Relaxed surfaces of SnV3W13As (I4mm)

Miller indices refer to the conventional cell with roughly a = 3.2 Å, c = 58.3 Å. A slab's termination, or an adsorbate's site, needn't be the most stable one. Unless it was free, the lattice is the bulk crystal's, which may come from another functional.

A (001) slab (1 As, 1 Sn, 3 V and 13 W atoms, net moment 1.5 μB), relaxed in r2SCAN with the first 12 atoms held:
18
Lattice="3.1584 0 0 0 3.1584 0 0 0 41.0652" pbc="T T F"
W 1.579 1.579 12.086
W 0 0 13.668
W 1.579 1.579 15.254
W 0 0 16.84
W 1.579 1.579 18.434
W 0 0 20.008
V 1.579 1.579 21.524
W 0 0 23.039
W 1.579 1.579 24.611
W 0 0 26.208
W 1.579 1.579 27.787
W 0 0 29.375
Sn 0 0 7.229
V 1.579 1.579 9.069
W 0 0 10.492
W 1.579 1.579 30.953
V 0 0 32.459
As 1.579 1.579 33.667

A (110) slab (5 As, 5 Sn, 15 V and 65 W atoms, net moment 7.7 μB), relaxed in r2SCAN:
90
Lattice="4.4667 0 0 -2.2333 29.0707 0 0 0 23.6734" pbc="T T F"
As 2.233 25.693 6.701
Sn 0 0.502 6.758
V 2.233 1.927 7.39
W 0 3.324 7.437
W 2.233 4.846 7.437
W 0 6.388 7.406
W 2.233 7.94 7.417
W 0 9.49 7.412
W 2.233 11.061 7.434
W 2.233 17.149 7.44
W 0 18.714 7.416
W 2.233 20.256 7.425
W 0 21.816 7.441
W 2.233 23.292 7.449
V 0 24.833 7.386
W 0 12.616 7.458
V 2.233 14.108 7.505
W 0 15.61 7.453
Sn 2.233 0.049 9.409
V 0 1.76 9.544
As 0 26.232 9.461
W 2.233 3.208 9.608
W 0 4.794 9.609
W 2.233 6.354 9.597
W 0 7.923 9.593
W 2.233 9.485 9.593
W 0 11.054 9.602
W 2.233 12.606 9.618
V 0 14.114 9.624
W 2.233 15.614 9.619
W 0 17.174 9.607
W 2.233 18.741 9.596
W 0 20.318 9.607
W 2.233 21.874 9.631
W 0 23.461 9.582
V 2.233 24.998 9.554
Sn 0 0.051 11.837
V 2.233 1.687 11.837
W 0 3.145 11.837
W 2.233 4.755 11.837
W 0 6.329 11.837
W 2.233 7.91 11.837
W 0 9.475 11.837
W 2.233 11.048 11.837
W 0 12.61 11.837
V 2.233 14.116 11.837
W 0 15.618 11.837
W 2.233 17.184 11.837
W 0 18.762 11.837
W 2.233 20.339 11.837
W 0 21.937 11.837
W 2.233 23.512 11.837
V 0 25.084 11.837
As 2.233 26.241 11.837
V 0 14.114 14.049
W 2.233 21.874 14.043
V 0 1.76 14.13
W 2.233 3.208 14.065
W 0 4.794 14.065
W 2.233 6.354 14.076
W 0 7.923 14.08
W 2.233 9.485 14.08
W 0 11.054 14.071
W 2.233 12.606 14.056
W 2.233 15.614 14.055
W 0 17.174 14.066
W 2.233 18.741 14.077
W 0 20.318 14.067
W 0 23.461 14.091
V 2.233 24.998 14.119
As 0 26.232 14.213
Sn 2.233 0.049 14.264
W 0 3.324 16.236
W 2.233 4.846 16.237
W 2.233 11.061 16.239
W 0 12.616 16.216
V 2.233 14.108 16.168
W 0 15.61 16.221
W 2.233 17.149 16.233
W 2.233 20.256 16.248
W 0 21.816 16.232
W 2.233 23.292 16.224
V 2.233 1.927 16.283
W 0 6.388 16.267
W 2.233 7.94 16.256
W 0 9.49 16.261
W 0 18.714 16.258
V 0 24.833 16.287
Sn 0 0.502 16.915
As 2.233 25.693 16.973

A (114) slab (5 As, 5 Sn, 15 V and 65 W atoms, net moment 7.7 μB), relaxed in r2SCAN with the first 38 atoms held:
90
Lattice="4.4667 0 0 2.2333 29.4118 0 0 0 27.5677" pbc="T T F"
W 2.233 12.123 11.497
V 4.467 13.622 11.727
Sn 2.233 28.705 11.785
V 2.233 0.95 12.039
W 2.233 15.119 11.957
W 4.467 16.674 12.196
W 4.467 2.385 12.26
W 2.233 18.252 12.438
W 2.233 3.954 12.501
W 4.467 5.518 12.741
W 4.467 19.812 12.678
W 2.233 21.382 12.919
W 2.233 7.086 12.982
W 4.467 8.653 13.223
W 4.467 22.926 13.156
V 2.233 24.446 13.39
W 2.233 10.229 13.465
As 4.467 25.652 13.575
W 4.467 11.784 13.704
V 2.233 13.283 13.934
Sn 4.467 28.366 13.992
V 4.467 0.61 14.247
W 4.467 14.78 14.164
W 2.233 16.334 14.403
W 2.233 2.046 14.467
W 4.467 17.913 14.646
W 4.467 3.615 14.709
W 2.233 5.179 14.949
W 2.233 19.473 14.885
W 4.467 21.043 15.127
W 4.467 6.747 15.19
W 2.233 8.314 15.43
W 2.233 22.587 15.364
V 4.467 24.107 15.597
W 4.467 9.89 15.673
As 2.233 25.313 15.783
W 2.233 11.445 15.912
V 4.467 12.944 16.142
Sn 4.467 0.7 6.745
V 2.233 1.939 7.644
W 4.467 3.298 7.934
W 2.233 4.79 8.173
W 4.467 6.315 8.383
W 2.233 7.841 8.634
W 4.467 9.374 8.867
W 2.233 10.927 9.123
W 4.467 12.471 9.378
Sn 4.467 29.146 9.351
V 2.233 13.953 9.649
V 4.467 1.381 9.773
W 4.467 15.461 9.833
W 2.233 2.799 10.05
W 2.233 17.001 10.064
W 4.467 4.374 10.31
W 4.467 18.56 10.284
W 2.233 5.918 10.54
W 2.233 20.098 10.521
W 4.467 7.476 10.78
W 4.467 21.653 10.775
As 2.233 25.704 10.804
W 2.233 9.024 11.018
W 2.233 23.137 11.021
W 4.467 10.583 11.263
V 4.467 24.662 11.264
V 2.233 0.404 16.397
W 2.233 14.423 16.351
W 4.467 1.818 16.606
W 4.467 15.968 16.598
Sn 2.233 28.271 16.673
W 2.233 3.338 16.847
W 2.233 17.513 16.846
W 4.467 4.876 17.107
W 4.467 19.074 17.084
W 2.233 6.43 17.331
W 2.233 20.611 17.297
W 4.467 7.976 17.576
W 4.467 22.173 17.603
W 2.233 9.545 17.802
V 2.233 23.677 17.846
W 4.467 11.093 18.03
As 4.467 24.835 18.137
V 2.233 12.589 18.216
W 4.467 14.077 18.49
W 2.233 15.599 18.733
W 4.467 17.144 18.997
W 2.233 18.664 19.227
W 4.467 20.201 19.459
W 2.233 21.655 19.679
V 4.467 23.158 19.992
As 2.233 23.873 20.824

A (112) slab (5 As, 5 Sn, 15 V and 65 W atoms, net moment 7.7 μB), relaxed in r2SCAN with the first 33 atoms held:
90
Lattice="4.4667 0 0 0 29.1564 0 0 0 25.6636" pbc="T T F"
W 2.233 15.423 10.797
W 0 16.991 10.917
W 2.233 18.583 11.04
W 0 20.157 11.161
W 2.233 21.74 11.282
W 0 23.298 11.402
V 2.233 24.831 11.52
As 0 26.048 11.613
Sn 0 28.785 11.824
V 2.233 1.3 11.952
W 0 2.748 12.063
W 2.233 4.331 12.185
W 0 5.909 12.306
W 2.233 7.49 12.427
W 0 9.071 12.549
W 2.233 10.661 12.671
W 0 12.229 12.792
V 2.233 13.742 12.908
W 0 15.252 13.024
W 2.233 16.82 13.144
W 0 18.412 13.267
W 2.233 19.986 13.387
W 0 21.569 13.509
W 2.233 23.127 13.629
V 0 24.66 13.747
As 2.233 25.877 13.84
Sn 2.233 28.614 14.05
V 0 1.129 14.179
W 2.233 2.577 14.29
W 0 4.16 14.412
W 2.233 5.738 14.533
W 0 7.319 14.654
W 2.233 8.9 14.776
Sn 0 0.559 6.767
V 2.233 1.91 7.528
W 0 3.294 7.69
W 2.233 4.813 7.809
W 0 6.354 7.901
W 2.233 7.904 8.036
W 0 9.453 8.153
W 2.233 11.026 8.299
W 0 12.584 8.441
V 2.233 14.081 8.597
W 0 15.601 8.657
W 2.233 17.153 8.767
As 2.233 25.866 8.825
W 0 18.724 8.867
W 2.233 20.275 8.987
W 0 21.844 9.123
W 2.233 23.335 9.252
V 0 24.882 9.377
Sn 2.233 28.999 9.374
V 0 1.537 9.669
W 2.233 2.991 9.838
W 0 4.576 9.968
W 2.233 6.135 10.08
W 0 7.706 10.2
W 2.233 9.271 10.323
W 0 10.845 10.452
W 2.233 12.404 10.585
V 0 13.916 10.702
W 0 10.475 14.891
W 2.233 12.037 14.996
V 0 13.552 15.105
W 2.233 15.055 15.224
W 0 16.617 15.359
W 2.233 18.183 15.492
W 0 19.757 15.611
W 2.233 21.311 15.706
W 0 22.89 15.886
V 2.233 24.427 16.024
As 0 25.641 16.223
V 2.233 1.083 16.34
W 0 2.503 16.441
W 2.233 4.041 16.564
W 0 5.594 16.708
Sn 0 28.701 16.713
W 2.233 7.162 16.813
W 0 8.719 16.94
W 2.233 10.304 17.042
W 0 11.866 17.141
V 2.233 13.371 17.208
W 0 14.874 17.378
W 2.233 16.413 17.512
W 0 17.978 17.662
W 2.233 19.515 17.777
W 0 21.072 17.887
W 2.233 22.541 17.995
V 0 24.072 18.176
As 2.233 24.866 18.924

A (116) slab (5 As, 5 Sn, 15 V and 65 W atoms, net moment 8.7 μB), relaxed in r2SCAN with the first 51 atoms held:
90
Lattice="4.4667 0 0 0 29.8328 0 0 0 29.3574" pbc="T T F"
W 2.233 8.698 11.673
Sn 0 28.801 11.723
W 0 10.252 12.031
W 2.233 19.867 11.955
V 2.233 0.602 12.099
W 0 21.415 12.312
W 0 2.017 12.425
W 2.233 11.785 12.384
V 0 13.263 12.725
W 2.233 22.937 12.663
W 2.233 3.564 12.782
V 0 24.435 13.008
W 0 5.106 13.137
W 2.233 14.739 13.065
As 2.233 25.625 13.282
W 0 16.271 13.418
W 2.233 6.652 13.493
W 0 8.197 13.849
W 2.233 17.827 13.777
Sn 2.233 28.3 13.899
W 0 19.365 14.132
W 2.233 9.75 14.207
V 0 0.1 14.275
W 2.233 20.913 14.488
W 2.233 1.516 14.602
W 0 11.283 14.561
W 0 22.435 14.839
V 2.233 12.761 14.901
W 0 3.063 14.958
W 0 14.237 15.242
V 2.233 23.934 15.185
W 2.233 4.605 15.313
As 0 25.123 15.459
W 2.233 15.77 15.595
W 0 6.15 15.67
W 2.233 7.695 16.026
W 0 17.325 15.953
Sn 0 27.798 16.075
W 2.233 18.864 16.308
W 0 9.249 16.384
V 2.233 29.432 16.452
W 2.233 10.782 16.737
W 0 20.411 16.665
W 0 1.014 16.778
W 2.233 21.934 17.015
W 2.233 2.561 17.134
V 0 12.26 17.078
W 2.233 13.736 17.418
V 0 23.432 17.361
W 0 4.103 17.49
As 2.233 24.621 17.635
Sn 0 0.779 6.754
V 2.233 1.936 7.767
W 0 3.258 8.166
W 2.233 4.725 8.521
W 0 6.223 8.848
W 2.233 7.723 9.207
Sn 2.233 29.471 9.316
W 0 9.234 9.559
V 0 1.222 9.845
W 2.233 10.763 9.933
W 2.233 2.6 10.243
W 0 12.287 10.301
W 0 4.146 10.627
V 2.233 13.753 10.682
W 2.233 5.661 10.972
W 0 15.252 10.98
W 0 7.194 11.324
W 2.233 16.783 11.324
W 0 18.333 11.656
W 2.233 5.653 17.78
W 0 15.244 17.761
W 0 7.182 18.136
W 2.233 16.768 18.12
W 2.233 8.738 18.478
W 0 18.301 18.472
W 0 10.27 18.822
W 2.233 19.822 18.794
V 2.233 11.751 19.121
W 0 21.353 19.218
W 0 13.215 19.51
V 2.233 22.837 19.576
W 2.233 14.718 19.869
As 0 23.949 19.951
W 0 16.238 20.238
W 2.233 17.736 20.581
W 0 19.253 20.919
W 2.233 20.687 21.246
V 0 22.156 21.685
As 2.233 22.801 22.568

A (105) slab (4 As, 4 Sn, 12 V and 52 W atoms, net moment 4.6 μB), relaxed in r2SCAN with the first 28 atoms held:
72
Lattice="3.1584 0 0 -1.5792 30.124 0 0 0 26.6149" pbc="T T F"
V 0 27.988 11.005
V 1.579 10.734 11.228
As 1.579 23.307 11.37
W 0 5.8 11.524
W 1.579 0.798 11.802
W 0 18.724 11.762
W 1.579 13.713 12.037
Sn 1.579 25.957 12.09
W 0 8.856 12.354
W 1.579 3.855 12.632
V 0 21.716 12.574
W 1.579 16.777 12.869
W 1.579 28.976 12.91
W 0 11.782 13.149
W 1.579 6.924 13.466
W 0 1.911 13.741
W 1.579 19.818 13.695
W 0 14.84 13.98
V 0 27.16 14.053
V 1.579 9.906 14.276
As 1.579 22.479 14.418
W 0 4.972 14.572
W 0 17.896 14.81
W 0 30.094 14.85
W 1.579 12.885 15.085
Sn 1.579 25.129 15.138
W 0 8.028 15.402
V 0 20.888 15.622
W 1.579 8.505 7.585
W 0 3.526 7.81
W 1.579 21.401 7.85
As 1.579 23.956 7.992
V 0 29.065 7.957
W 0 16.424 8.062
V 1.579 11.574 8.306
W 0 6.663 8.477
W 0 19.532 8.724
W 1.579 1.697 8.752
Sn 1.579 26.876 8.82
W 1.579 14.59 9
W 0 9.675 9.309
V 0 22.53 9.478
W 1.579 4.702 9.559
W 1.579 17.61 9.803
W 1.579 29.84 9.878
W 0 12.634 10.094
W 1.579 7.733 10.445
W 0 2.749 10.706
W 1.579 20.632 10.673
W 0 15.661 10.952
W 1.579 3.045 15.668
W 1.579 15.926 15.906
W 1.579 28.175 15.917
W 0 10.97 16.164
W 1.579 6.095 16.569
W 1.579 18.919 16.711
W 0 1.092 16.81
W 0 13.951 17.075
V 0 26.366 17.129
V 1.579 9.103 17.21
W 0 4.1 17.631
As 1.579 21.502 17.626
W 0 16.965 17.864
W 0 29.276 17.882
W 1.579 11.99 18.124
W 0 7.437 18.328
W 1.579 2.286 18.551
V 0 19.765 18.562
Sn 1.579 24.42 18.597
W 1.579 27.4 18.731
W 1.579 15.155 18.805
W 0 10.02 18.983

A (107) slab (4 As, 4 Sn, 12 V and 52 W atoms, net moment 6 μB), relaxed in r2SCAN with the first 28 atoms held:
72
Lattice="3.1584 0 0 -1.5792 31.1015 0 0 0 26.4327" pbc="T T F"
W 0 21.664 11.127
As 1.579 26.263 11.187
V 0 30.957 11.282
W 0 4.738 11.449
W 1.579 9.754 11.667
W 0 14.619 11.827
W 1.579 19.618 12.039
V 0 24.561 12.229
Sn 1.579 28.829 12.162
W 1.579 2.697 12.362
W 0 7.702 12.576
V 1.579 12.642 12.765
W 0 17.581 12.954
W 1.579 22.562 13.158
W 0 0.652 13.274
W 1.579 5.659 13.489
W 0 10.663 13.702
W 1.579 15.527 13.862
W 0 20.541 14.079
As 1.579 25.14 14.139
V 0 29.835 14.234
W 0 3.615 14.401
W 1.579 8.631 14.619
W 0 13.496 14.779
W 1.579 18.495 14.991
Sn 1.579 27.707 15.115
V 0 23.439 15.181
W 1.579 1.575 15.315
W 0 2.865 7.574
W 1.579 7.855 7.749
W 0 12.901 8.058
W 1.579 17.661 8.14
As 1.579 27.333 8.068
V 1.579 1.117 8.327
W 0 22.741 8.368
W 0 5.956 8.496
W 1.579 10.944 8.73
W 0 15.755 8.891
Sn 1.579 29.967 8.942
W 1.579 20.806 9.087
V 0 25.744 9.286
W 1.579 3.863 9.406
W 0 8.863 9.59
V 1.579 13.766 9.856
W 0 18.704 9.964
W 1.579 23.697 10.193
W 0 1.786 10.349
W 1.579 6.793 10.548
W 0 11.775 10.778
W 1.579 16.652 10.938
W 0 6.579 15.514
V 1.579 11.522 15.681
W 0 16.446 15.892
W 1.579 21.416 16.094
W 1.579 30.654 16.199
W 1.579 4.513 16.473
W 0 9.531 16.65
W 1.579 14.387 16.828
W 0 19.347 17.036
As 1.579 23.938 17.275
V 0 28.872 17.26
W 0 2.439 17.361
W 1.579 7.446 17.554
W 0 12.372 17.685
W 1.579 17.278 17.95
W 1.579 0.488 18.086
V 0 22.092 18.083
Sn 1.579 26.674 18.094
W 0 5.531 18.307
V 1.579 10.489 18.44
W 0 15.372 18.684
W 1.579 20.315 18.863

A (103) slab (4 As, 4 Sn, 12 V and 52 W atoms, net moment 5.2 μB), relaxed in r2SCAN with the first 27 atoms held:
72
Lattice="3.1584 0 0 -1.5792 29.4542 0 0 0 27.0071" pbc="T T F"
W 0 13.912 11.282
As 1.579 24.684 11.438
W 1.579 5.975 11.589
W 0 17.04 11.792
Sn 1.579 27.394 11.879
W 1.579 9.114 12.1
W 0 20.166 12.301
W 0 1.027 12.383
V 1.579 12.163 12.597
V 0 23.225 12.8
W 0 4.156 12.892
W 1.579 15.21 13.094
W 0 7.286 13.403
W 1.579 18.344 13.605
V 0 28.794 13.708
W 0 10.412 13.912
W 1.579 21.454 14.111
W 1.579 2.34 14.196
W 0 13.404 14.4
As 1.579 24.176 14.555
W 1.579 5.467 14.706
W 0 16.532 14.909
Sn 1.579 26.886 14.997
W 1.579 8.606 15.218
W 0 19.658 15.419
W 0 0.519 15.5
V 1.579 11.655 15.715
V 1.579 0.89 7.465
W 1.579 19.301 7.564
W 0 11.545 7.929
As 1.579 24.975 7.947
W 1.579 3.268 8.003
W 1.579 22.451 8.081
W 0 14.196 8.316
Sn 1.579 28.16 8.391
W 1.579 6.454 8.61
W 0 17.58 8.659
W 1.579 9.686 8.98
W 0 20.647 9.188
W 0 1.6 9.341
V 1.579 12.651 9.594
V 0 23.74 9.586
W 0 4.708 9.731
W 1.579 15.713 9.92
W 0 7.815 10.219
W 1.579 18.839 10.5
V 0 29.258 10.532
W 0 10.897 10.833
W 1.579 21.96 11.03
W 1.579 2.871 11.117
W 0 3.65 15.969
V 0 22.751 15.978
W 1.579 14.713 16.183
W 0 6.777 16.502
W 1.579 17.808 16.763
V 0 28.299 16.91
W 0 9.877 17.039
W 1.579 20.878 17.208
W 1.579 1.853 17.349
W 0 12.895 17.513
W 1.579 4.951 17.846
As 1.579 23.532 17.887
W 0 15.963 18.032
W 1.579 8.041 18.328
W 0 19.158 18.407
W -1.579 29.45 18.416
V 1.579 11.114 18.699
Sn 1.579 26.569 18.695
W 0 3.186 18.971
V 0 21.858 19.026
W 1.579 14.233 19.114
W 0 6.334 19.454

A (101) slab (4 As, 4 Sn, 12 V and 52 W atoms, net moment 5.1 μB), relaxed in r2SCAN with the first 26 atoms held:
72
Lattice="3.1584 0 0 -1.5792 29.1136 0 0 0 27.1833" pbc="T T F"
V 1.579 1.388 11.506
W 1.579 4.423 11.671
W 1.579 7.587 11.843
W 1.579 10.762 12.015
V 1.579 13.848 12.183
W 1.579 16.93 12.35
W 1.579 20.101 12.523
W 1.579 23.246 12.693
As 1.579 26.001 12.843
Sn 1.579 28.742 12.992
W 0 2.752 13.162
W 0 5.918 13.334
W 0 9.085 13.506
W 0 12.247 13.678
W 0 15.274 13.842
W 0 18.439 14.014
W 0 21.601 14.186
V 0 24.696 14.354
V 1.579 1.216 14.66
W 1.579 4.252 14.825
W 1.579 7.416 14.997
W 1.579 10.591 15.169
V 1.579 13.676 15.337
W 1.579 16.759 15.504
W 1.579 19.929 15.676
W 1.579 23.075 15.847
W 0 12.733 7.596
W 0 15.317 7.712
W 0 18.755 7.873
W 0 21.971 7.962
V 0 24.525 7.988
V 1.579 2.106 8.27
W 1.579 4.522 8.546
W 1.579 7.745 8.828
W 1.579 10.991 8.859
V 1.579 14.006 9.188
W 1.579 17.078 9.154
W 1.579 20.213 9.326
As 1.579 26.012 9.4
Sn 0 0.072 9.471
W 1.579 23.305 9.595
W 0 3.004 10.055
W 0 6.126 10.127
W 0 9.267 10.283
W 0 12.392 10.563
W 0 15.454 10.744
W 0 18.586 10.877
W 0 21.732 11.069
V 0 24.907 11.138
As 1.579 25.783 16.038
W 0 2.593 16.28
Sn 1.579 28.606 16.271
W 0 5.751 16.444
W 0 8.914 16.641
W 0 12.05 16.837
W 0 15.106 17.015
W 0 18.258 17.221
W 0 21.386 17.344
V 0 24.489 17.627
V 1.579 1.103 17.925
W 1.579 4.114 17.996
W 1.579 7.244 18.174
W 1.579 10.367 18.322
V 1.579 13.438 18.388
W 1.579 16.547 18.487
W 1.579 19.798 18.706
W 1.579 22.882 18.828
W 0 2.412 19.279
W 0 5.604 19.478
As 1.579 25.335 19.475
W 0 8.79 19.626
Sn 1.579 28.568 19.778

A (109) slab (4 As, 4 Sn, 12 V and 52 W atoms, net moment 4 μB), relaxed in r2SCAN with the first 27 atoms held:
72
Lattice="3.1584 0 0 -1.5792 32.3591 0 0 0 26.1444" pbc="T T F"
V 1.579 9.222 11.015
W 1.579 2.202 11.099
V 0 27.596 11.21
V 0 21.141 11.569
W 0 14.123 11.654
W 0 0.083 11.821
W 0 7.166 11.768
Sn 1.579 25.397 11.892
W 1.579 19.065 12.312
W 1.579 11.995 12.371
W 1.579 5.059 12.496
W 0 30.327 12.545
W 0 16.968 13.045
W 0 9.889 13.099
W 0 2.933 13.214
W 1.579 28.208 13.266
As 1.579 21.543 13.524
W 1.579 14.848 13.766
W 1.579 0.815 13.937
V 1.579 7.835 13.853
V 0 26.209 14.047
V 0 19.753 14.407
W 0 12.736 14.491
W 0 5.778 14.605
Sn 1.579 24.01 14.73
W 1.579 31.055 14.659
W 1.579 17.678 15.15
W 0 19.653 7.579
W 0 5.625 7.732
As 1.579 24.295 7.658
W 1.579 30.915 7.784
W 1.579 17.657 8.157
W 1.579 3.641 8.309
V 1.579 10.497 8.371
V 0 29.121 8.38
V 0 22.592 8.718
Sn 1.579 26.824 8.798
W 0 15.537 8.881
W 0 1.543 9.004
W 0 8.563 8.966
W 1.579 20.446 9.458
W 1.579 6.449 9.642
W 1.579 13.413 9.559
W 0 31.754 9.699
W 0 18.342 10.237
W 0 11.294 10.255
W 0 4.317 10.407
W 1.579 29.596 10.457
As 1.579 22.912 10.644
W 1.579 16.23 10.93
W 1.579 10.621 15.202
W 1.579 3.675 15.312
W 0 28.97 15.35
W 0 8.524 15.891
W 0 15.519 15.891
W 0 1.535 16.089
W 1.579 26.866 16.071
As 1.579 20.069 16.546
V 1.579 6.453 16.648
W 1.579 13.406 16.597
W 0 31.75 16.766
V 0 24.984 16.971
V 0 18.161 17.194
W 0 11.29 17.272
W 0 4.36 17.427
W 1.579 29.64 17.445
Sn 1.579 22.722 17.611
W 1.579 16.317 17.796
W 1.579 2.402 18.009
W 1.579 9.181 17.97
W 0 27.624 18.014
W 0 7.162 18.485
